Relaxed point defects in CdCa3O4 (P4/nmm)

Each is one defect in a periodic cell, named by the atoms that it adds and removes. Nearby atoms may have rearranged, and its site needn't be the most stable one. Unless it was free, the lattice is the bulk crystal's, which may come from another functional.

One O vacancy (Ca96Cd32O127), relaxed in r2SCAN+rVV10:
255
Lattice="6.736 6.736 0 -6.736 6.736 0 0 0 37.9298" pbc="T T T"
O -0.825 2.51 1.15
O 2.507 2.51 1.149
O -4.229 5.905 1.15
Cd -5.894 7.576 1.146
Cd -2.527 4.207 1.17
Cd 0.841 4.214 1.166
Cd 4.208 4.207 1.17
O -0.849 5.89 1.159
O 2.53 5.89 1.16
Cd -2.527 7.576 1.165
Cd 0.841 7.576 1.167
Cd 4.208 7.576 1.166
O -0.848 9.262 1.16
O 2.53 9.262 1.16
Cd 0.841 10.937 1.166
O -0.825 12.641 1.15
O 0.841 0.84 3.466
Cd -0.843 2.526 3.49
Cd 2.525 2.526 3.489
O -2.527 4.208 3.48
O 0.841 4.209 3.483
Cd -4.211 5.89 3.49
Cd -0.843 5.894 3.49
Cd 2.525 5.893 3.49
O -2.53 7.576 3.483
O 0.841 7.576 3.483
O 4.212 7.576 3.483
Cd -0.843 9.258 3.49
Cd 2.525 9.258 3.491
O -2.526 10.944 3.481
O 0.841 10.943 3.483
Cd -0.843 12.626 3.49
Ca 0.842 0.842 5.814
Ca -2.526 4.21 5.821
Ca 0.842 4.211 5.821
Ca 4.21 4.21 5.82
Ca -2.526 7.578 5.821
Ca 0.842 7.578 5.821
Ca 4.21 7.578 5.821
Ca 0.842 10.945 5.821
O -0.842 2.526 5.865
O 2.525 2.526 5.865
O -4.211 5.894 5.865
O -0.842 5.894 5.866
O 2.526 5.894 5.867
O 5.895 5.894 5.865
O -0.842 9.262 5.866
O 2.526 9.262 5.867
O 0.842 0.842 8.228
Ca -0.842 2.526 8.233
Ca 2.526 2.526 8.233
O -2.526 4.21 8.231
O 0.842 4.21 8.233
O 4.21 4.21 8.231
Ca -4.21 5.895 8.233
Ca -0.842 5.894 8.234
Ca 2.526 5.894 8.234
Ca 5.894 5.895 8.233
O -2.526 7.579 8.232
O 0.842 7.578 8.232
O 4.21 7.579 8.233
Ca -0.842 9.262 8.234
Ca 2.526 9.262 8.234
O 0.842 10.946 8.232
Ca 0.842 0.843 10.622
O -0.842 2.526 10.624
O 2.526 2.526 10.624
Ca -2.526 4.211 10.623
Ca 0.842 4.21 10.624
Ca 4.21 4.21 10.623
O -4.21 5.895 10.624
O -0.842 5.894 10.625
O 2.526 5.894 10.625
O 5.894 5.895 10.623
Ca -2.526 7.578 10.624
Ca 0.842 7.579 10.624
Ca 4.21 7.578 10.624
O -0.842 9.262 10.625
O 2.526 9.263 10.625
Ca 0.842 10.946 10.624
O 0.842 0.842 13.01
Ca -0.842 2.527 13.007
Ca 2.526 2.526 13.007
O -2.526 4.21 13.011
O 0.842 4.21 13.012
O 4.21 4.21 13.011
Ca -4.21 5.895 13.007
Ca -0.842 5.894 13.008
Ca 2.526 5.894 13.008
Ca 5.894 5.894 13.007
O -2.526 7.578 13.012
O 0.842 7.578 13.012
O 4.21 7.579 13.012
Ca -0.842 9.262 13.008
Ca 2.526 9.263 13.007
O 0.842 10.947 13.011
Ca 0.842 0.843 15.394
O -0.842 2.527 15.391
O 2.526 2.527 15.391
Ca -2.526 4.211 15.394
Ca 0.842 4.211 15.394
Ca 4.21 4.211 15.394
O -4.21 5.895 15.391
O -0.842 5.895 15.392
O 2.526 5.895 15.392
O 5.894 5.895 15.391
Ca -2.526 7.578 15.394
Ca 0.842 7.579 15.395
Ca 4.21 7.579 15.394
O -0.842 9.262 15.392
O 2.526 9.263 15.391
Ca 0.842 10.947 15.394
O 0.842 0.843 17.777
Ca -0.842 2.527 17.773
Ca 2.526 2.527 17.773
O -2.526 4.211 17.778
O 0.842 4.211 17.778
O 4.21 4.211 17.778
Ca -4.21 5.895 17.773
Ca -0.842 5.894 17.773
Ca 2.526 5.894 17.773
Ca 5.894 5.894 17.773
O -2.526 7.579 17.778
O 0.842 7.578 17.778
O 4.21 7.578 17.778
Ca -0.842 9.263 17.773
Ca 2.526 9.262 17.773
O 0.842 10.947 17.778
Ca 0.842 0.843 20.158
O -0.842 2.527 20.156
O 2.526 2.527 20.156
Ca -2.526 4.211 20.158
Ca 0.842 4.21 20.158
Ca 4.21 4.211 20.158
O -4.21 5.895 20.156
O -0.842 5.895 20.156
O 2.526 5.895 20.156
O 5.894 5.895 20.156
Ca -2.526 7.579 20.158
Ca 0.842 7.579 20.158
Ca 4.21 7.578 20.158
O -0.842 9.262 20.156
O 2.526 9.263 20.156
Ca 0.842 10.947 20.158
O 0.842 0.842 22.541
Ca -0.842 2.527 22.536
Ca 2.526 2.526 22.536
O -2.526 4.21 22.541
O 0.842 4.211 22.541
O 4.21 4.21 22.541
Ca -4.21 5.895 22.536
Ca -0.842 5.894 22.535
Ca 2.526 5.895 22.536
Ca 5.894 5.895 22.536
O -2.526 7.578 22.541
O 0.842 7.578 22.541
O 4.21 7.579 22.541
Ca -0.842 9.262 22.536
Ca 2.526 9.262 22.536
O 0.842 10.947 22.541
Ca 0.842 0.843 24.921
O -0.842 2.527 24.92
O 2.526 2.527 24.92
Ca -2.526 4.211 24.921
Ca 0.842 4.211 24.92
Ca 4.21 4.211 24.921
O -4.21 5.895 24.92
O -0.842 5.895 24.918
O 2.526 5.895 24.919
O 5.895 5.895 24.92
Ca -2.526 7.578 24.92
Ca 0.842 7.579 24.92
Ca 4.21 7.579 24.921
O -0.842 9.263 24.919
O 2.526 9.263 24.92
Ca 0.842 10.947 24.921
O 0.843 0.843 27.308
Ca -0.842 2.526 27.304
Ca 2.526 2.527 27.304
O -2.526 4.21 27.307
O 0.842 4.21 27.305
O 4.21 4.211 27.307
Ca -4.21 5.895 27.304
Ca -0.842 5.895 27.301
Ca 2.526 5.895 27.303
Ca 5.895 5.896 27.304
O -2.527 7.579 27.305
O 0.842 7.579 27.305
O 4.21 7.579 27.306
Ca -0.842 9.262 27.303
Ca 2.526 9.262 27.303
O 0.842 10.947 27.306
Ca 0.842 0.843 29.696
O -0.842 2.527 29.7
O 2.526 2.527 29.699
Ca -2.526 4.21 29.692
Ca 0.842 4.211 29.691
Ca 4.21 4.21 29.693
O -4.21 5.894 29.7
O -0.843 5.894 29.696
O 2.527 5.895 29.698
O 5.894 5.894 29.701
Ca -2.526 7.579 29.691
Ca 0.841 7.578 29.691
Ca 4.21 7.579 29.693
O -0.842 9.263 29.698
O 2.526 9.262 29.698
Ca 0.842 10.947 29.693
O 0.843 0.844 32.071
Ca -0.841 2.524 32.106
Ca 2.525 2.526 32.104
O -2.527 4.209 32.067
O 0.842 4.209 32.061
O 4.21 4.21 32.068
Ca -4.213 5.894 32.106
Ca -0.842 5.895 32.104
Ca 2.526 5.895 32.106
Ca 5.896 5.896 32.109
O -2.529 7.579 32.061
O 0.842 7.578 32.063
O 4.211 7.579 32.063
Ca -0.842 9.262 32.106
Ca 2.525 9.261 32.106
O 0.842 10.946 32.062
Cd 0.842 0.843 34.446
Cd -2.528 4.209 34.431
Cd 0.84 4.215 34.438
Cd 4.211 4.211 34.432
O -0.849 5.89 34.446
O 2.529 5.89 34.447
Cd -2.525 7.576 34.438
Cd 0.84 7.577 34.436
Cd 4.206 7.577 34.439
O -0.849 9.264 34.447
O 2.529 9.264 34.448
Cd 0.84 10.94 34.437
O -0.823 2.508 34.457
O 2.506 2.51 34.456
O -4.232 5.911 34.457
O 5.914 5.912 34.459
Cd -0.86 2.544 36.768
Cd 2.542 2.544 36.767
O -2.527 4.208 36.755
O 0.841 4.175 36.758
O 4.208 4.208 36.755
Cd -4.194 5.872 36.767
Cd -0.838 5.9 36.767
Cd 2.519 5.899 36.769
O -2.564 7.577 36.757
O 0.841 7.577 36.757
O 4.245 7.577 36.758
Cd -0.838 9.253 36.769
Cd 2.519 9.253 36.769
O 0.84 10.978 36.758
Cd -0.861 12.609 36.768

One O vacancy (Ca96Cd32O127, charge +1, atomic moments summing to 0.7 μB), relaxed in r2SCAN+rVV10:
255
Lattice="6.736 6.736 0 -6.736 6.736 0 0 0 37.9298" pbc="T T T"
O -0.809 2.495 1.119
O 2.49 2.496 1.119
O -4.245 5.927 1.119
O -0.853 5.889 1.143
O 2.533 5.889 1.143
O 5.926 5.927 1.119
O -0.853 9.271 1.143
O 2.533 9.271 1.142
Cd 0.841 0.843 1.189
Cd -2.527 4.211 1.171
Cd 0.84 4.216 1.165
Cd 4.208 4.212 1.171
Cd -2.527 7.58 1.164
Cd 0.84 7.58 1.168
Cd 4.208 7.58 1.164
Cd 0.84 10.944 1.165
O 0.841 0.842 3.468
Cd -0.844 2.528 3.498
Cd 2.526 2.528 3.498
O -2.527 4.21 3.457
O 0.841 4.204 3.463
O 4.209 4.21 3.457
Cd -4.21 5.892 3.498
Cd -0.842 5.896 3.493
Cd 2.524 5.896 3.494
Cd 5.892 5.892 3.498
O -2.535 7.578 3.463
O 0.841 7.578 3.462
O 4.217 7.578 3.463
Cd -0.842 9.26 3.494
Cd 2.524 9.26 3.493
O 0.841 10.952 3.463
Ca 0.842 0.841 5.819
O -0.843 2.527 5.845
O 2.527 2.526 5.845
Ca -2.526 4.209 5.823
Ca 0.842 4.209 5.822
Ca 4.21 4.209 5.823
O -4.209 5.892 5.844
O -0.842 5.893 5.842
O 2.526 5.893 5.842
O 5.893 5.892 5.844
Ca -2.526 7.577 5.822
Ca 0.842 7.577 5.822
Ca 4.211 7.578 5.822
O -0.842 9.262 5.842
O 2.526 9.261 5.841
Ca 0.842 10.946 5.822
O 0.842 0.842 8.204
Ca -0.842 2.526 8.238
Ca 2.527 2.526 8.238
O -2.526 4.21 8.207
O 0.842 4.21 8.208
O 4.21 4.21 8.207
Ca -4.21 5.893 8.238
Ca -0.842 5.893 8.239
Ca 2.526 5.893 8.239
Ca 5.894 5.893 8.238
O -2.526 7.577 8.208
O 0.842 7.577 8.207
O 4.21 7.577 8.208
Ca -0.842 9.261 8.239
Ca 2.526 9.261 8.238
O 0.842 10.945 8.208
O -0.841 2.525 10.609
Ca -2.526 4.209 10.623
Ca 0.843 4.209 10.623
O -4.209 5.893 10.609
O -0.841 5.893 10.609
O 2.527 5.893 10.609
O 5.894 5.893 10.609
Ca -5.893 7.577 10.62
Ca -2.525 7.577 10.623
Ca 0.842 7.577 10.623
Ca 4.21 7.577 10.623
O -4.209 9.261 10.609
O -0.841 9.261 10.609
O 2.526 9.261 10.609
Ca -2.525 10.945 10.622
Ca 0.842 10.946 10.622
O 0.842 0.841 12.998
Ca -0.841 2.526 13.011
O -2.526 4.209 13
O 0.843 4.209 13
Ca -4.21 5.893 13.011
Ca -0.841 5.893 13.012
Ca 2.527 5.893 13.012
O -2.525 7.577 13
O 0.843 7.577 13
O 4.211 7.577 13
Ca -4.209 9.261 13.011
Ca -0.841 9.261 13.012
Ca 2.527 9.261 13.012
O -2.525 10.945 13
O 0.843 10.945 13
Ca -0.841 12.629 13.011
Ca 0.842 0.842 15.39
O -0.842 2.525 15.39
O 2.526 2.526 15.39
Ca -2.526 4.21 15.391
Ca 0.842 4.209 15.391
Ca 4.211 4.209 15.391
O -4.21 5.893 15.39
O -0.842 5.894 15.391
O 2.526 5.893 15.391
O 5.894 5.894 15.391
Ca -2.526 7.578 15.391
Ca 0.843 7.577 15.391
Ca 4.21 7.577 15.391
O -0.842 9.261 15.391
O 2.526 9.262 15.391
Ca 0.842 10.945 15.391
O 0.842 0.841 17.774
Ca -0.841 2.526 17.773
Ca 2.526 2.526 17.773
O -2.526 4.21 17.775
O 0.843 4.21 17.775
O 4.21 4.209 17.775
Ca -4.209 5.894 17.773
Ca -0.842 5.893 17.774
Ca 2.527 5.894 17.774
Ca 5.894 5.893 17.774
O -2.525 7.578 17.775
O 0.842 7.577 17.775
O 4.211 7.578 17.775
Ca -0.841 9.262 17.774
Ca 2.526 9.262 17.774
O 0.843 10.946 17.775
Ca 0.842 0.842 20.156
O -0.842 2.526 20.159
O 2.527 2.526 20.159
Ca -2.525 4.21 20.155
Ca 0.842 4.209 20.155
Ca 4.21 4.21 20.155
O -4.21 5.894 20.159
O -0.841 5.894 20.159
O 2.526 5.894 20.159
O 5.895 5.894 20.159
Ca -2.526 7.577 20.156
Ca 0.843 7.578 20.156
Ca 4.211 7.577 20.156
O -0.842 9.262 20.159
O 2.527 9.262 20.159
Ca 0.842 10.945 20.155
O 0.842 0.841 22.546
Ca -0.841 2.526 22.536
Ca 2.526 2.526 22.536
O -2.526 4.21 22.545
O 0.842 4.21 22.545
O 4.21 4.21 22.545
Ca -4.209 5.894 22.536
Ca -0.842 5.894 22.536
Ca 2.526 5.894 22.535
Ca 5.894 5.894 22.536
O -2.526 7.578 22.545
O 0.842 7.578 22.545
O 4.21 7.578 22.545
Ca -0.841 9.262 22.536
Ca 2.526 9.262 22.535
O 0.842 10.946 22.545
Ca 0.841 0.843 24.919
O -0.843 2.527 24.934
O 2.526 2.526 24.934
Ca -2.527 4.211 24.917
Ca 0.842 4.21 24.917
Ca 4.209 4.212 24.917
O -4.211 5.895 24.934
O -0.842 5.894 24.933
O 2.525 5.895 24.933
O 5.894 5.894 24.934
Ca -2.526 7.578 24.917
Ca 0.841 7.579 24.917
Ca 4.21 7.578 24.917
O -0.843 9.263 24.934
O 2.526 9.262 24.933
Ca 0.842 10.946 24.917
O 0.841 0.842 27.33
Ca -0.843 2.527 27.304
Ca 2.524 2.527 27.304
O -2.527 4.211 27.329
O 0.841 4.212 27.328
O 4.209 4.21 27.329
Ca -4.21 5.895 27.304
Ca -0.843 5.895 27.303
Ca 2.526 5.895 27.302
Ca 5.892 5.895 27.304
O -2.527 7.58 27.328
O 0.841 7.579 27.328
O 4.209 7.58 27.328
Ca -0.842 9.263 27.303
Ca 2.525 9.264 27.303
O 0.841 10.948 27.328
Ca 0.841 0.843 29.695
O -0.845 2.529 29.729
O 2.526 2.529 29.729
Ca -2.527 4.211 29.689
Ca 0.841 4.212 29.691
Ca 4.209 4.211 29.69
O -4.21 5.893 29.729
O -0.843 5.895 29.727
O 2.525 5.895 29.727
O 5.891 5.894 29.729
Ca -2.527 7.579 29.691
Ca 0.841 7.58 29.691
Ca 4.208 7.579 29.691
O -0.844 9.263 29.728
O 2.525 9.264 29.727
Ca 0.841 10.946 29.691
O 0.84 0.844 32.079
Ca -0.844 2.528 32.104
Ca 2.524 2.528 32.104
O -2.528 4.212 32.099
O 0.84 4.21 32.089
O 4.207 4.212 32.099
Ca -4.211 5.896 32.104
Ca -0.843 5.897 32.107
Ca 2.523 5.898 32.107
Ca 5.892 5.895 32.104
O -2.531 7.58 32.089
O 0.84 7.581 32.091
O 4.212 7.58 32.089
Ca -0.843 9.263 32.107
Ca 2.524 9.263 32.107
O 0.84 10.951 32.089
Cd 0.84 0.844 34.396
Cd -2.528 4.212 34.426
Cd 0.838 4.218 34.434
Cd 4.206 4.214 34.426
Cd -2.527 7.582 34.434
Cd 0.838 7.582 34.431
Cd 4.204 7.582 34.434
Cd 0.838 10.945 34.434
O -0.806 2.492 34.481
O 2.485 2.493 34.481
O -4.25 5.932 34.48
O -0.854 5.89 34.464
O 2.531 5.891 34.464
O 5.928 5.934 34.48
O -0.855 9.274 34.464
O 2.531 9.273 34.464
Cd -0.886 2.571 36.763
Cd 2.566 2.572 36.763
O -2.527 4.211 36.753
O 0.84 4.155 36.757
O 4.207 4.213 36.753
Cd -4.169 5.851 36.763
Cd -0.837 5.905 36.764
Cd 2.515 5.905 36.764
Cd 5.849 5.852 36.762
O -2.588 7.58 36.757
O 0.839 7.582 36.758
O 4.267 7.58 36.757
Cd -0.838 9.258 36.764
Cd 2.516 9.257 36.764
O 0.84 11.007 36.757
